Relaxed point defects in SrNb2O6 (Pnma)

Each is one defect in a periodic cell, named by the atoms that it adds and removes. Nearby atoms may have rearranged, and its site needn't be the most stable one. Unless it was free, the lattice is the bulk crystal's, which may come from another functional.

Sr in place of one O atom (Nb16O47Sr9, charge +4), loosely relaxed in r2SCAN:
72
Lattice="0 7.6176 -5.6258 0 7.6176 5.6258 11.098 0 0" pbc="T T T"
Nb 3.903 7.687 -5.51
O 8.716 7.252 -4.832
O 5.832 7.38 -4.403
O 0.324 7.412 -4.034
O 3.099 7.354 -3.553
O 9.57 9.523 -3.601
Sr 6.626 9.522 -3.219
Nb 9.531 7.618 -3.009
Nb 1.567 3.748 -2.693
O 9.539 5.707 -2.632
Sr 5.146 5.753 -2.614
Nb 1.495 7.198 -2.496
Nb 1.495 11.848 -2.495
Sr 3.772 9.521 -2.408
O 7.839 3.445 -2.117
O 7.981 7.972 -1.962
O 7.979 11.073 -1.962
O 1.395 5.542 -1.756
O 10.799 3.467 -1.623
O 10.906 7.893 -1.583
O 10.905 11.154 -1.581
O 5.217 3.558 -1.267
O 5.249 7.935 -1.251
O 5.247 11.111 -1.251
O 2.41 8.093 -0.952
O 2.41 10.949 -0.953
O 2.33 3.287 -0.804
O 6.951 5.734 -0.844
O 6.951 13.312 -0.843
Nb 7.097 3.884 -0.219
O 3.831 5.702 -0.2
Sr 10.545 5.658 -0.155
Nb 7.153 7.585 -0.157
Nb 7.152 11.461 -0.156
O 3.832 13.343 -0.199
Sr 10.545 13.385 -0.154
O 7.2 1.906 0.037
Nb 3.903 3.744 0.115
Sr 0.303 1.903 0.161
Nb 3.991 7.602 0.25
Sr 0.417 9.521 0.164
O 7.157 9.523 0.24
Nb 3.99 11.446 0.248
O 4.161 1.905 0.849
O 8.713 4.179 0.797
O 8.743 7.191 0.769
O 4.005 9.523 0.767
O 8.741 11.856 0.771
O 5.83 4.048 1.222
O 5.763 7.334 1.228
O 5.762 11.711 1.228
O 0.318 7.303 1.548
O 0.317 11.738 1.548
O 0.323 4.015 1.593
O 9.678 9.521 1.914
O 3.097 4.072 2.072
O 3.179 7.147 2.07
O 3.178 11.897 2.07
O 1.694 9.521 2.43
Nb 9.53 3.803 2.617
Nb 9.465 7.692 2.627
Sr 5.932 9.523 2.615
Nb 9.466 11.345 2.625
Nb 1.566 7.677 2.933
Sr 5.146 5.675 3.013
O 9.538 5.72 2.997
O 7.839 7.983 3.508
O 1.396 5.885 3.872
O 10.799 7.961 4.001
O 5.218 7.87 4.359
O 2.33 8.139 4.822
Nb 7.098 7.545 5.407

Sr in place of one O atom (Nb16O47Sr9, charge +3, atomic moments summing to 0.6 μB), loosely relaxed in r2SCAN:
72
Lattice="0 7.6176 -5.6258 0 7.6176 5.6258 11.098 0 0" pbc="T T T"
Nb 3.929 7.686 -5.5
O 8.724 7.236 -4.853
O 5.852 7.372 -4.411
O 0.301 7.391 -4.071
O 9.561 9.522 -3.636
O 3.135 7.342 -3.543
Sr 6.577 9.523 -3.229
Nb 9.508 7.631 -3.002
Nb 1.565 3.772 -2.662
O 9.52 5.711 -2.637
Sr 5.129 5.76 -2.611
Nb 1.485 7.296 -2.561
Nb 1.482 11.75 -2.558
Sr 3.726 9.522 -2.386
O 7.851 3.441 -2.122
O 7.949 7.973 -1.987
O 7.949 11.069 -1.986
O 1.393 5.601 -1.817
O 10.797 3.48 -1.612
O 10.864 7.907 -1.593
O 10.866 11.137 -1.592
O 5.221 3.55 -1.271
O 5.236 7.936 -1.236
O 5.238 11.106 -1.236
O 6.951 5.734 -0.862
O 2.405 8.053 -0.875
O 2.407 10.99 -0.876
O 6.95 13.312 -0.862
O 2.334 3.314 -0.783
Nb 7.117 3.891 -0.233
O 3.858 5.694 -0.174
Sr 10.567 5.678 -0.178
Nb 7.132 11.471 -0.151
O 3.86 13.349 -0.174
Sr 10.567 13.366 -0.176
Nb 7.135 7.586 -0.146
O 7.204 1.905 0.035
Nb 3.926 3.745 0.126
Sr 0.328 1.904 0.175
Sr 0.434 9.521 0.166
O 7.166 9.522 0.225
Nb 3.963 7.61 0.259
Nb 3.962 11.439 0.26
O 8.72 4.192 0.776
O 8.746 7.193 0.756
O 4.044 9.522 0.816
O 8.744 11.849 0.756
O 4.177 1.904 0.868
O 5.849 4.054 1.216
O 5.792 7.323 1.242
O 5.791 11.721 1.244
O 0.3 4.038 1.556
O 0.308 7.311 1.556
O 0.308 11.731 1.555
O 9.685 9.522 1.921
O 3.133 4.079 2.084
O 3.191 7.151 2.09
O 3.19 11.888 2.088
O 1.677 9.522 2.481
Nb 9.507 3.795 2.623
Nb 9.482 7.686 2.614
Sr 5.947 9.523 2.611
Nb 9.48 11.356 2.613
Sr 5.13 5.669 3.015
O 9.519 5.714 2.993
Nb 1.568 7.655 2.962
O 7.851 7.984 3.502
O 1.392 5.826 3.809
O 10.797 7.946 4.014
O 5.221 7.877 4.353
O 2.335 8.111 4.843
Nb 7.121 7.549 5.395

Sr in place of one Nb atom (Nb15O48Sr9, charge -3), loosely relaxed in r2SCAN:
72
Lattice="0 7.6176 -5.6258 0 7.6176 5.6258 11.098 0 0" pbc="T T T"
Nb 3.936 7.688 -5.447
O 8.747 7.184 -4.877
O 5.868 7.355 -4.376
O 0.233 7.223 -4.068
O 9.613 9.482 -3.683
O 3.249 7.085 -3.597
O 1.696 9.293 -3.312
Sr 6.022 9.565 -3.059
Nb 9.507 7.636 -2.995
Nb 1.608 7.562 -2.712
Nb 1.617 3.866 -2.611
Sr 5.178 5.715 -2.617
O 9.406 5.698 -2.592
Sr 1.765 11.444 -2.467
O 7.88 3.361 -2.112
O 7.883 8.036 -2.073
O 7.808 11.046 -2.092
O 1.371 5.668 -1.927
O 10.755 3.508 -1.561
O 10.809 7.905 -1.597
O 10.597 11.075 -1.46
O 5.298 3.545 -1.268
O 5.276 7.953 -1.272
O 5.208 11.119 -1.236
O 7.002 5.737 -0.916
O 2.343 8.069 -0.818
O 6.977 13.338 -0.826
O 2.298 3.414 -0.712
O 3.937 5.763 -0.378
O 2.311 10.926 -0.26
Nb 7.174 11.442 -0.263
Nb 7.148 3.869 -0.235
Sr 10.631 5.692 -0.226
Nb 7.154 7.573 -0.195
O 3.921 13.326 -0.23
Sr 10.58 13.304 -0.21
Nb 3.95 7.674 0.123
Sr 0.405 1.916 0.217
O 7.227 1.895 0.171
Nb 3.948 3.816 0.19
O 7.211 9.507 0.21
Sr 0.385 9.492 0.259
Nb 3.994 11.397 0.278
O 8.696 4.275 0.72
O 8.77 7.209 0.727
O 8.744 11.827 0.745
O 4.186 1.904 0.828
O 4.223 9.469 0.883
O 5.931 4.099 1.206
O 5.857 7.289 1.203
O 5.891 11.694 1.245
O 0.066 4.069 1.505
O 0.274 7.312 1.578
O 0.275 11.717 1.602
O 3.539 4.404 1.89
O 9.643 9.512 1.937
O 3.195 7.187 2.004
O 3.292 11.837 2.191
Nb 9.626 3.751 2.592
Sr 5.993 9.529 2.598
Nb 9.509 11.354 2.62
Nb 9.488 7.635 2.657
O 1.583 9.542 2.659
Sr 5.217 5.718 3.02
O 9.42 5.729 3.046
Nb 1.601 7.549 2.989
O 7.835 8.013 3.53
O 1.352 5.979 3.913
O 10.713 7.983 4.063
O 5.257 7.888 4.38
O 2.384 8.151 4.872
Nb 7.135 7.587 5.45

Sr in place of one Nb atom (Nb15O48Sr9, charge -2, atomic moments summing to 0.8 μB), loosely relaxed in r2SCAN:
72
Lattice="0 7.6176 -5.6258 0 7.6176 5.6258 11.098 0 0" pbc="T T T"
Nb 3.932 7.69 -5.428
O 8.74 7.181 -4.864
O 5.847 7.383 -4.368
O 0.22 7.22 -4.058
O 9.609 9.481 -3.66
O 3.247 7.088 -3.597
O 1.688 9.279 -3.319
Nb 9.512 7.618 -2.994
Sr 6.048 9.554 -3.04
Nb 1.6 3.855 -2.669
Nb 1.601 7.554 -2.695
Sr 5.188 5.727 -2.629
O 9.401 5.69 -2.572
Sr 1.808 11.407 -2.453
O 7.879 3.363 -2.079
O 7.879 8.018 -2.063
O 7.81 11.068 -2.083
O 1.389 5.648 -1.94
O 10.77 3.502 -1.572
O 10.82 7.892 -1.591
O 10.642 11.072 -1.456
O 5.295 3.509 -1.335
O 5.246 7.903 -1.265
O 5.141 11.144 -1.287
O 6.978 5.722 -0.9
O 2.315 3.363 -0.772
O 2.352 8.057 -0.808
O 6.952 13.347 -0.796
O 3.921 5.708 -0.289
Nb 7.185 11.455 -0.271
Nb 7.182 3.878 -0.201
Sr 10.664 5.69 -0.231
Nb 7.168 7.565 -0.2
O 2.302 10.946 -0.227
Sr 10.583 13.304 -0.215
O 3.914 13.368 -0.246
Nb 3.988 3.725 0.024
Sr 0.389 1.901 0.215
O 7.24 1.905 0.193
Nb 3.957 7.732 0.171
O 7.179 9.505 0.18
Sr 0.369 9.474 0.27
Nb 3.989 11.448 0.27
O 8.718 4.289 0.731
O 8.769 7.199 0.733
O 8.733 11.823 0.75
O 4.127 1.968 0.923
O 4.215 9.48 0.88
O 5.896 4.073 1.185
O 5.855 7.306 1.206
O 5.869 11.688 1.223
O 0.09 4.062 1.521
O 0.27 7.298 1.592
O 0.246 11.715 1.583
O 3.461 4.603 1.756
O 3.208 7.177 2.026
O 9.62 9.504 1.952
O 3.299 11.856 2.183
Nb 9.661 3.743 2.603
O 1.589 9.537 2.62
Sr 6.044 9.516 2.558
Nb 9.5 11.346 2.632
Nb 9.494 7.619 2.662
Sr 5.274 5.759 3.018
Nb 1.601 7.539 3.005
O 9.426 5.719 3.066
O 7.835 7.992 3.546
O 1.379 5.955 3.905
O 10.729 7.966 4.066
O 5.254 7.94 4.406
O 2.389 8.163 4.882
Nb 7.136 7.606 5.458

Nb in place of one O atom (Nb17O47Sr8, charge +1), loosely relaxed in r2SCAN:
72
Lattice="0 7.6176 -5.6258 0 7.6176 5.6258 11.098 0 0" pbc="T T T"
Nb 3.937 7.683 -5.469
O 8.757 7.214 -4.86
O 5.862 7.344 -4.408
O 0.297 7.428 -4.039
O 3.212 7.139 -3.594
O 9.623 9.538 -3.649
Sr 6.258 9.532 -3.137
Nb 9.578 7.671 -2.981
O 1.846 9.494 -2.792
Nb 1.574 3.812 -2.62
Sr 5.132 5.729 -2.624
O 9.47 5.719 -2.613
Nb 1.636 7.417 -2.561
Nb 1.588 11.545 -2.603
O 7.827 3.432 -2.103
O 7.955 8.034 -2.026
O 7.908 11.038 -2.028
O 1.429 5.672 -1.815
O 10.767 3.51 -1.562
O 10.787 11.166 -1.57
O 10.853 7.876 -1.532
Nb 3.484 9.357 -1.401
O 5.233 8.06 -1.338
O 5.207 11.077 -1.311
O 5.224 3.484 -1.239
O 6.917 5.741 -0.868
O 6.948 13.328 -0.856
O 2.314 3.313 -0.734
O 2.246 11.038 -0.712
O 3.845 5.637 -0.349
Nb 7.125 3.884 -0.203
Sr 10.607 5.704 -0.177
Nb 7.125 7.607 -0.211
Nb 7.17 11.473 -0.194
O 3.898 13.367 -0.248
Sr 10.649 13.359 -0.186
O 7.208 1.917 0.131
Sr 0.389 1.894 0.217
Nb 3.931 3.68 0.175
Nb 3.951 7.453 0.229
Sr 0.34 9.547 0.223
O 7.145 9.544 0.218
Nb 4.005 11.47 0.25
O 8.733 4.228 0.745
O 8.716 7.24 0.736
O 3.966 9.49 0.7
O 8.759 11.844 0.743
O 4.129 1.894 0.978
O 5.835 4.103 1.216
O 5.806 7.349 1.223
O 5.815 11.721 1.22
O 0.293 4.038 1.582
O 0.27 7.343 1.569
O 0.294 11.747 1.606
O 3.174 4.278 2.024
O 9.645 9.541 1.963
O 3.152 7.175 2.099
O 3.211 11.8 2.113
Nb 9.516 3.784 2.63
Nb 9.461 7.686 2.632
O 1.605 9.53 2.602
Sr 5.928 9.516 2.576
Nb 9.474 11.393 2.657
Sr 5.128 5.709 3.021
O 9.456 5.729 2.978
Nb 1.552 7.587 2.993
O 7.83 8.017 3.529
O 1.379 5.734 3.697
O 10.755 7.918 4.051
O 5.225 7.929 4.384
O 2.316 8.063 4.876
Nb 7.156 7.569 5.441

Nb in place of one O atom (Nb17O47Sr8, charge +3), loosely relaxed in r2SCAN:
72
Lattice="0 7.6176 -5.6258 0 7.6176 5.6258 11.098 0 0" pbc="T T T"
Nb 3.918 7.618 -5.45
O 8.724 7.208 -4.873
O 5.834 7.356 -4.391
O 0.267 7.387 -4.168
O 9.627 9.522 -3.668
O 3.224 7.414 -3.468
Nb 9.445 7.643 -3.053
Sr 6.268 9.521 -3.083
Nb 1.606 3.823 -2.661
Nb 1.387 7.382 -2.654
Sr 5.098 5.736 -2.607
O 9.52 5.73 -2.645
Nb 3.132 9.526 -2.637
O 7.863 3.436 -2.098
O 7.914 8.003 -2.027
O 7.911 11.044 -2.029
O 1.528 5.651 -1.841
O 10.804 3.548 -1.607
O 10.852 7.924 -1.627
O 10.845 11.13 -1.621
O 5.209 3.505 -1.212
O 5.277 7.937 -1.247
O 5.273 11.108 -1.249
O 2.529 8.21 -1
O 2.528 10.831 -1.002
O 6.941 5.725 -0.852
O 6.938 13.32 -0.852
O 2.352 3.34 -0.749
Nb 7.098 3.861 -0.208
Sr 10.609 5.707 -0.228
Nb 7.168 7.568 -0.157
Nb 7.167 11.469 -0.158
Sr 10.607 13.336 -0.229
O 3.845 5.715 -0.145
O 3.843 13.333 -0.145
Sr 0.337 1.902 0.101
O 7.194 1.905 0.131
Nb 3.913 3.813 0.178
Nb 4.016 7.678 0.195
Sr 0.432 9.52 0.203
O 7.189 9.523 0.206
Nb 4.016 11.37 0.198
O 8.782 7.201 0.744
O 8.774 11.851 0.748
O 8.721 4.226 0.753
O 4.083 9.525 0.877
O 4.017 1.906 1.099
O 5.835 4.071 1.237
O 5.815 7.343 1.23
O 5.81 11.703 1.228
O 0.264 4.033 1.459
O 0.339 7.317 1.546
O 0.335 11.723 1.545
O 9.691 9.522 1.95
O 3.212 7.201 2.037
O 3.207 11.85 2.037
O 3.225 4.02 2.156
Nb 9.442 3.776 2.566
Nb 9.494 7.67 2.626
O 1.645 9.522 2.596
Sr 5.97 9.523 2.619
Nb 9.492 11.365 2.625
Nb 1.38 4.04 2.977
Sr 5.096 5.691 3.018
O 9.518 5.697 2.98
Nb 1.61 7.599 2.966
O 7.867 7.992 3.53
O 1.536 5.775 3.781
O 10.807 7.877 4.017
O 5.21 7.924 4.411
O 2.355 8.09 4.876
Nb 7.103 7.559 5.417

Nb in place of one O atom (Nb17O47Sr8, charge +5), loosely relaxed in r2SCAN:
72
Lattice="0 7.6176 -5.6258 0 7.6176 5.6258 11.098 0 0" pbc="T T T"
O 8.683 7.19 -4.879
O 5.757 7.461 -4.451
O 0.259 7.322 -4.147
O 9.548 9.522 -3.649
O 3.285 7.72 -3.545
Sr 6.497 9.524 -3.184
Nb 9.462 7.585 -3.061
O 1.622 9.526 -2.943
Nb 1.629 3.809 -2.651
Sr 5.146 5.79 -2.664
Nb 1.435 7.464 -2.687
Nb 1.434 11.586 -2.689
O 9.5 5.71 -2.628
O 7.863 3.499 -2.102
O 1.501 5.73 -1.959
O 7.901 7.935 -2.033
Nb 3.541 9.52 -2.006
O 7.901 11.116 -2.032
O 10.844 7.885 -1.654
O 10.831 3.536 -1.553
O 10.844 11.16 -1.65
O 5.02 10.901 -1.451
O 5.024 8.146 -1.448
O 5.172 3.576 -1.27
O 2.409 8.178 -0.886
O 2.409 10.868 -0.888
O 6.868 5.762 -0.842
O 6.869 13.291 -0.841
O 2.372 3.385 -0.741
Nb 7.114 3.887 -0.27
O 3.861 5.848 -0.25
Sr 10.668 5.731 -0.241
Nb 7.271 7.575 -0.154
Nb 7.268 11.481 -0.155
O 3.863 13.202 -0.245
Sr 10.67 13.305 -0.24
O 7.158 1.91 0.005
Nb 3.935 4.054 0.108
O 7.172 9.527 0.119
Nb 3.938 14.999 0.11
Sr 0.446 1.902 0.19
Sr 0.321 9.516 0.175
Nb 4.028 7.878 0.293
Nb 4.025 11.172 0.292
O 8.827 7.206 0.738
O 8.821 11.846 0.746
O 8.678 4.246 0.754
O 5.812 7.373 1.132
O 5.81 11.677 1.131
O 5.753 3.972 1.174
O 4.098 9.526 1.326
O 0.255 4.102 1.479
O 0.311 7.345 1.59
O 0.306 11.693 1.59
O 3.171 7.122 2.009
O 9.647 9.516 1.989
O 3.167 11.928 2.007
O 3.279 3.723 2.077
Nb 9.469 3.776 2.555
O 1.666 9.523 2.585
Nb 9.561 7.64 2.682
Sr 6.101 9.526 2.705
Nb 9.562 11.337 2.67
Sr 5.145 5.642 2.961
O 9.502 5.712 3.001
Nb 1.631 7.618 2.976
O 7.863 7.938 3.523
O 1.503 5.7 3.67
O 10.833 7.888 4.073
O 5.173 7.857 4.356
O 2.374 8.043 4.886
Nb 7.116 7.552 5.353

Nb in place of one O atom (Nb17O47Sr8, charge +7), loosely relaxed in r2SCAN:
72
Lattice="0 7.6176 -5.6258 0 7.6176 5.6258 11.098 0 0" pbc="T T T"
Nb 3.976 7.666 -5.415
O 8.766 7.252 -4.897
O 5.906 7.375 -4.419
O 0.285 7.348 -4.128
O 3.285 7.464 -3.457
O 9.507 9.537 -3.529
Sr 6.662 9.458 -3.154
Nb 9.521 7.591 -3.066
O 1.79 9.582 -3.071
Nb 1.639 3.81 -2.679
Nb 1.481 7.435 -2.666
O 9.545 5.678 -2.648
Sr 5.185 5.808 -2.615
O 7.882 3.449 -2.294
Nb 3.689 9.54 -2.306
O 7.857 11.268 -2.143
O 1.516 5.701 -1.95
O 7.902 7.755 -2.036
O 10.885 3.522 -1.654
O 10.891 7.896 -1.643
O 10.873 11.204 -1.647
O 4.977 8.223 -1.505
O 5.011 10.916 -1.536
O 2.515 8.231 -0.974
O 2.557 10.863 -1.009
O 6.902 13.344 -0.874
O 5.356 3.521 -0.847
O 2.337 3.347 -0.75
O 6.853 5.689 -0.676
Nb 7.367 3.785 -0.535
Sr 10.663 13.386 -0.271
Sr 10.708 5.742 -0.241
Nb 7.292 7.561 -0.164
Nb 7.289 11.48 -0.247
O 3.897 13.402 -0.179
O 3.917 5.714 -0.146
O 7.221 9.536 -0.005
O 7.271 1.969 0.098
Sr 0.441 9.518 0.121
Sr 0.354 1.92 0.216
Nb 3.809 3.807 0.241
Nb 3.94 7.649 0.297
Nb 4.002 11.432 0.266
O 8.846 11.864 0.648
O 8.789 4.224 0.679
O 8.841 7.214 0.745
O 4.044 9.573 0.839
O 5.816 11.686 1.045
O 5.771 7.448 1.09
O 4.312 2.059 1.37
O 0.286 4.115 1.49
O 0.378 11.727 1.503
O 0.371 7.377 1.577
O 9.719 9.541 1.899
O 3.211 7.239 2.042
O 3.25 4.234 2.112
O 3.276 11.905 2.052
Nb 9.505 3.856 2.533
O 1.753 9.565 2.547
Nb 9.686 11.381 2.503
Sr 5.918 9.538 2.579
Nb 9.51 7.71 2.653
Nb 1.455 4.045 2.98
O 9.539 5.776 2.98
Nb 1.565 7.664 3.017
Sr 5.074 5.798 3.063
O 7.858 8.051 3.485
O 1.505 5.782 3.727
O 10.854 7.968 4.03
O 5.235 8.001 4.423
O 2.406 8.151 4.925
Nb 7.142 7.545 5.377

Nb in place of one O atom (Nb17O47Sr8, charge -1), relaxed in r2SCAN:
72
Lattice="0 7.6176 -5.6258 0 7.6176 5.6258 11.098 0 0" pbc="T T T"
Nb 3.92 7.646 -5.415
O 8.723 7.188 -4.913
O 5.866 7.323 -4.389
O 0.207 7.406 -4.141
O 9.556 9.517 -3.743
O 3.263 7.428 -3.451
Nb 9.449 7.654 -3.081
Sr 6.284 9.52 -3.092
Nb 1.59 3.853 -2.641
Sr 5.051 5.736 -2.588
O 9.479 5.727 -2.636
Nb 1.393 7.582 -2.614
Nb 3.158 9.534 -2.648
Nb 1.394 11.427 -2.611
O 7.86 3.422 -2.119
O 7.899 11.048 -2.05
O 1.53 5.71 -1.962
O 7.905 8.001 -2.046
O 10.795 3.549 -1.621
O 10.772 7.958 -1.599
O 10.762 11.078 -1.592
O 5.212 3.484 -1.206
O 5.314 7.917 -1.243
O 5.324 11.107 -1.245
O 6.937 5.71 -0.891
O 2.435 8.149 -0.855
O 6.95 13.333 -0.858
O 2.436 10.899 -0.848
O 2.316 3.383 -0.719
Sr 10.653 5.704 -0.254
Sr 10.646 13.334 -0.258
Nb 7.099 3.887 -0.215
O 3.873 5.69 -0.151
Nb 7.14 7.589 -0.173
Nb 7.14 11.463 -0.2
O 3.879 13.351 -0.163
Sr 0.36 1.909 0.111
O 7.2 1.915 0.134
Nb 3.911 3.784 0.213
Nb 3.989 7.676 0.219
O 7.213 9.513 0.244
Nb 3.993 11.382 0.216
Sr 0.455 9.522 0.259
O 8.726 4.244 0.716
O 8.788 7.182 0.717
O 8.793 11.842 0.716
O 4.191 9.516 0.821
O 4.186 1.911 1.071
O 5.878 4.119 1.25
O 5.84 7.298 1.246
O 5.84 11.743 1.236
O 0.203 4.022 1.483
O 0.317 7.323 1.535
O 0.323 11.733 1.532
O 9.695 9.524 1.963
O 3.244 7.242 2.053
O 3.246 11.798 2.051
O 3.287 4 2.194
Nb 9.465 3.781 2.556
Nb 9.494 7.654 2.59
O 1.643 9.525 2.613
Sr 5.973 9.531 2.606
Nb 9.477 11.391 2.587
Sr 5.048 5.691 3.047
O 9.483 5.701 2.993
Nb 1.589 7.56 2.999
O 7.858 8.01 3.501
O 1.525 5.712 3.636
O 10.798 7.874 4.014
O 5.228 7.938 4.408
O 2.316 8.044 4.908
Nb 7.094 7.572 5.388

Nb in place of one O atom (Nb17O47Sr8, charge +2, atomic moments summing to 0.8 μB), loosely relaxed in r2SCAN:
72
Lattice="0 7.6176 -5.6258 0 7.6176 5.6258 11.098 0 0" pbc="T T T"
Nb 3.944 7.682 -5.5
O 8.765 7.217 -4.861
O 5.859 7.339 -4.42
O 0.313 7.426 -4.056
O 9.622 9.53 -3.652
O 3.205 7.109 -3.623
Sr 6.258 9.519 -3.155
Nb 9.58 7.673 -2.973
O 1.876 9.475 -2.688
Nb 1.568 3.831 -2.612
Sr 5.137 5.733 -2.613
O 9.468 5.73 -2.615
Nb 1.645 7.419 -2.626
Nb 1.569 11.583 -2.59
O 7.822 3.446 -2.104
O 7.945 8.042 -2.027
O 7.904 11.03 -2.03
O 1.441 5.699 -1.82
O 10.767 3.524 -1.563
O 10.78 11.174 -1.575
O 10.866 7.883 -1.547
Nb 3.527 9.443 -1.367
O 5.216 8.047 -1.318
O 5.19 11.008 -1.315
O 5.212 3.492 -1.234
O 6.918 5.743 -0.854
O 6.945 13.311 -0.851
O 2.305 3.322 -0.732
O 2.239 11.065 -0.71
O 3.839 5.647 -0.313
O 3.901 13.36 -0.278
Nb 7.122 3.877 -0.201
Sr 10.622 5.702 -0.178
Nb 7.156 7.609 -0.232
Nb 7.18 11.459 -0.193
Sr 10.638 13.357 -0.196
O 7.203 1.909 0.114
Sr 0.362 1.904 0.188
Nb 3.924 3.663 0.183
O 7.16 9.534 0.236
Sr 0.299 9.574 0.22
Nb 3.989 7.432 0.301
Nb 4.001 11.492 0.283
O 8.734 4.221 0.741
O 8.735 7.24 0.725
O 3.932 9.483 0.727
O 8.766 11.835 0.739
O 4.117 1.878 0.977
O 5.832 4.088 1.217
O 5.803 7.347 1.207
O 5.815 11.713 1.217
O 0.296 4.017 1.58
O 0.278 7.363 1.551
O 0.291 11.758 1.61
O 3.166 4.255 2.032
O 9.64 9.543 1.975
O 3.15 7.169 2.095
O 3.207 11.811 2.129
Nb 9.508 3.782 2.621
Nb 9.453 7.681 2.622
O 1.608 9.54 2.592
Sr 5.946 9.523 2.589
Nb 9.468 11.399 2.66
Sr 5.144 5.675 3.028
O 9.464 5.726 2.963
Nb 1.528 7.622 2.99
O 7.831 8.001 3.524
O 1.373 5.747 3.69
O 10.767 7.914 4.035
O 5.227 7.917 4.363
O 2.313 8.067 4.869
Nb 7.163 7.556 5.442

Nb in place of one O atom (Nb17O47Sr8, charge +4, atomic moments summing to 0.8 μB), loosely relaxed in r2SCAN:
72
Lattice="0 7.6176 -5.6258 0 7.6176 5.6258 11.098 0 0" pbc="T T T"
O 8.694 7.192 -4.882
O 5.77 7.435 -4.447
O 0.266 7.319 -4.133
O 9.58 9.521 -3.665
O 3.269 7.593 -3.559
Sr 6.448 9.524 -3.165
Nb 9.473 7.592 -3.056
O 1.66 9.525 -2.986
Nb 1.626 3.812 -2.652
Sr 5.135 5.782 -2.663
Nb 1.456 7.452 -2.668
Nb 1.457 11.596 -2.668
O 9.498 5.709 -2.633
O 7.867 3.486 -2.098
Nb 3.556 9.522 -2.057
O 7.914 7.952 -2.037
O 7.915 11.098 -2.035
O 1.474 5.711 -1.942
O 10.816 3.527 -1.554
O 10.84 7.89 -1.645
O 10.84 11.157 -1.641
O 5.069 8.119 -1.419
O 5.065 10.932 -1.421
O 5.185 3.563 -1.26
O 6.88 5.756 -0.857
O 2.401 8.14 -0.889
O 2.4 10.904 -0.89
O 6.881 13.297 -0.857
O 2.372 3.379 -0.744
Nb 7.113 3.887 -0.262
O 3.868 5.842 -0.255
Sr 10.649 5.725 -0.233
Nb 7.241 7.578 -0.164
Nb 7.24 11.481 -0.163
O 3.87 13.208 -0.249
Sr 10.651 13.31 -0.235
O 7.164 1.909 0.026
Nb 3.931 4.054 0.114
O 7.174 9.528 0.128
Nb 3.934 14.997 0.116
Sr 0.451 1.901 0.198
Sr 0.342 9.516 0.172
Nb 4.019 7.888 0.269
Nb 4.017 11.163 0.269
O 8.804 7.208 0.734
O 8.798 11.846 0.744
O 8.688 4.244 0.751
O 5.814 7.367 1.144
O 5.812 11.684 1.145
O 5.767 4 1.178
O 4.105 9.526 1.321
O 0.264 4.102 1.493
O 0.304 7.345 1.584
O 0.299 11.693 1.584
O 3.162 7.128 2.013
O 9.649 9.516 1.973
O 3.158 11.924 2.012
O 3.267 3.844 2.062
Nb 9.479 3.764 2.558
O 1.653 9.523 2.583
Nb 9.553 7.638 2.673
Sr 6.098 9.526 2.698
Nb 9.554 11.335 2.661
Sr 5.135 5.653 2.962
O 9.5 5.713 2.993
Nb 1.627 7.618 2.974
O 7.867 7.95 3.525
O 1.48 5.718 3.685
O 10.819 7.895 4.071
O 5.185 7.87 4.366
O 2.374 8.049 4.884
Nb 7.116 7.556 5.362

Nb in place of one O atom (Nb17O47Sr8, charge +6, atomic moments summing to 0.9 μB), loosely relaxed in r2SCAN:
72
Lattice="0 7.6176 -5.6258 0 7.6176 5.6258 11.098 0 0" pbc="T T T"
O 8.696 7.2 -4.87
O 5.761 7.482 -4.457
O 0.268 7.316 -4.12
O 3.278 7.696 -3.576
O 9.55 9.522 -3.609
Sr 6.529 9.526 -3.176
Nb 9.488 7.564 -3.052
O 1.653 9.524 -2.923
Nb 1.457 7.451 -2.656
Nb 1.459 11.598 -2.655
Nb 1.567 3.79 -2.623
O 9.498 5.696 -2.616
Sr 5.172 5.832 -2.639
O 7.845 3.477 -2.117
Nb 3.57 9.524 -2.09
O 7.915 7.93 -2.011
O 7.916 11.123 -2.007
O 1.516 5.707 -1.948
O 10.851 3.521 -1.572
O 10.864 7.873 -1.637
O 10.867 11.173 -1.633
O 4.987 8.196 -1.411
O 4.984 10.859 -1.413
O 5.186 3.528 -1.27
O 2.46 8.167 -0.884
O 2.458 10.88 -0.884
O 6.864 5.764 -0.812
O 6.866 13.294 -0.809
O 2.362 3.33 -0.74
Nb 7.121 3.879 -0.263
O 3.839 5.772 -0.316
O 3.843 13.279 -0.316
Sr 10.659 5.718 -0.231
Nb 7.268 7.592 -0.166
Nb 7.266 11.474 -0.165
Sr 10.663 13.314 -0.231
O 7.214 1.912 0.031
Nb 3.932 3.973 0.098
Nb 3.934 15.079 0.099
Sr 0.415 1.899 0.226
Sr 0.376 9.516 0.168
O 7.153 9.529 0.182
Nb 3.979 7.675 0.356
Nb 3.978 11.375 0.352
O 8.814 7.208 0.744
O 8.689 4.241 0.765
O 8.81 11.846 0.754
O 4.045 9.526 0.954
O 5.772 7.342 1.128
O 5.769 11.71 1.129
O 5.759 3.956 1.169
O 0.266 4.103 1.506
O 0.314 7.347 1.587
O 0.309 11.689 1.587
O 3.277 3.735 2.048
O 3.182 7.099 2.035
O 9.665 9.513 1.983
O 3.177 11.954 2.032
O 1.734 9.524 2.539
Nb 9.496 3.773 2.559
Sr 6.013 9.527 2.634
Nb 9.522 7.634 2.67
Nb 9.527 11.32 2.653
Sr 5.177 5.604 2.988
O 9.5 5.723 3.013
Nb 1.567 7.641 3.003
O 7.842 7.959 3.505
O 1.521 5.722 3.678
O 10.853 7.901 4.053
O 5.186 7.909 4.357
O 2.362 8.098 4.889
Nb 7.123 7.573 5.362
